Relaxed surfaces of B9Fe9Al2 (Cmcm)

Miller indices refer to the conventional cell with roughly a = 2.9 Å, b = 82.1 Å, c = 2.9 Å. A slab's termination, or an adsorbate's site, needn't be the most stable one. Unless it was free, the lattice is the bulk crystal's, which may come from another functional.

A (010) slab (4 Al, 18 B and 18 Fe atoms, net moment 33.2 μB), relaxed in r2SCAN:
40
Lattice="2.8856 0 0 0 2.9177 0 0 0 53.3002" pbc="T T F"
Al 0 2.188 7.004
Fe 1.443 0.729 8.609
B 0 2.188 9.263
B 0 0.729 10.241
Fe 1.443 2.188 10.862
Fe 0 0.729 12.451
B 1.443 2.188 13.057
B 1.443 0.729 14.067
Fe 0 2.188 14.68
Fe 1.443 0.729 16.259
B 0 2.188 16.892
B 0 0.729 17.872
Fe 1.443 2.188 18.497
Al 0 0.729 20.107
Fe 1.443 2.188 21.717
B 0 0.729 22.343
B 0 2.188 23.323
Fe 1.443 0.729 23.954
Fe 0 2.188 25.535
B 1.443 0.729 26.145
B 1.443 2.188 27.155
Fe 0 0.729 27.765
Fe 1.443 2.188 29.346
B 0 0.729 29.977
B 0 2.188 30.958
Fe 1.443 0.729 31.584
Al 0 2.188 33.193
Fe 1.443 0.729 34.803
B 0 2.188 35.428
B 0 0.729 36.409
Fe 1.443 2.188 37.041
Fe 0 0.729 38.62
B 1.443 2.188 39.233
B 1.443 0.729 40.244
Fe 0 2.188 40.85
Fe 1.443 0.729 42.438
B 0 2.188 43.059
B 0 0.729 44.037
Fe 1.443 2.188 44.691
Al 0 0.729 46.296
